Relaxed surfaces of Gd2CoOsB4 (P21/m)

Miller indices refer to the conventional cell with roughly a = 5.9 Å, b = 5.3 Å, c = 6.3 Å, beta = 90.3°. A slab's termination, or an adsorbate's site, needn't be the most stable one. Unless it was free, the lattice is the bulk crystal's, which may come from another functional.

A (101) slab (24 B, 6 Co, 12 Gd and 6 Os atoms, net moment 82.1 μB), relaxed in r2SCAN:
48
Lattice="5.2927 0 0 0 8.6442 0 0 0 27.0253" pbc="T T F"
Gd 1.323 1.538 7.66
Gd 3.97 5.892 7.676
Co 3.97 8.612 8.068
B 0.475 3.933 8.587
B 2.171 3.933 8.587
B 0.421 7.866 8.771
B 2.226 7.866 8.771
Os 3.97 2.734 9.074
Os 1.323 5.885 9.216
B 3.034 0.74 9.596
B 4.905 0.74 9.596
B 3.12 4.635 9.94
B 4.819 4.635 9.94
Gd 1.323 2.703 10.738
Gd 3.97 7.041 10.651
Co 1.323 8.517 10.692
Gd 3.97 1.281 12.045
Co 3.97 4.195 11.963
Gd 1.323 5.641 12.075
B 0.468 8.026 12.766
B 2.179 8.026 12.766
B 0.447 3.355 13.174
B 2.2 3.355 13.174
Os 1.323 1.318 13.543
Os 3.97 6.765 13.482
B 3.093 4.727 13.851
B 4.846 4.727 13.851
B 3.114 0.057 14.259
B 4.825 0.057 14.259
Gd 3.97 2.441 14.95
Gd 1.323 6.801 14.98
Co 1.323 3.887 15.062
Gd 3.97 5.38 16.288
Co 3.97 8.209 16.334
Gd 1.323 1.041 16.375
B 0.474 3.447 17.085
B 2.173 3.447 17.085
B 0.387 7.342 17.429
B 2.259 7.342 17.429
Os 3.97 2.197 17.81
Os 1.323 5.349 17.951
B 3.067 0.216 18.254
B 4.872 0.216 18.254
B 3.121 4.149 18.438
B 4.818 4.149 18.438
Co 1.323 8.115 18.957
Gd 1.323 2.19 19.349
Gd 3.97 6.544 19.366
